Relaxed structures: P-4m2 AlInP2(001) [zincblende (100)] on I41/a BaMoO4(001)

2 cells of AlInP2(001) on 1 of BaMoO4(001), with [110] along [100]; the film is strained by −1.2% and −1.2% in the plane and +1.3% along its normal. The learned potential PET-MAD placed the film on the substrate, for up to three pairs of terminations. DFT then relaxed up to 6 Å on each side of the interface, with the rest of the substrate held and the rest of the film rigid, and the same atoms of each slab alone.

The strained slab of P-4m2 AlInP2(001) [zincblende (100)] alone (8 Al, 8 In and 16 P atoms), relaxed in r2SCAN+rVV10:
32
Lattice="5.5882 0 0 0 5.5882 0 0 0 34.56" pbc="T T F"
In 0.014 2.781 6.875
P 3.946 1.126 7.245
P 1.668 4.437 7.245
Al 2.807 2.782 8.625
Al 0.013 5.576 8.625
P 1.398 1.396 9.955
P 4.216 4.166 9.956
In 0.012 2.78 11.534
In 2.806 5.574 11.512
P 4.205 1.38 13.09
P 1.411 4.174 13.09
Al 2.808 2.776 14.405
Al 0.014 5.57 14.405
P 1.408 1.382 15.717
P 4.202 4.176 15.717
In 0.012 2.779 17.286
In 2.806 5.573 17.286
P 4.205 1.38 18.853
P 1.411 4.174 18.853
Al 2.808 2.776 20.168
Al 0.014 5.57 20.168
P 1.408 1.382 21.48
P 4.202 4.176 21.48
In 0.012 2.779 23.049
In 2.806 5.573 23.049
P 4.192 1.368 24.609
P 1.425 4.188 24.61
Al 2.81 2.778 25.948
Al 0.014 5.572 25.948
P 1.147 1.647 27.322
P 4.466 3.916 27.325
In 2.798 5.568 27.647
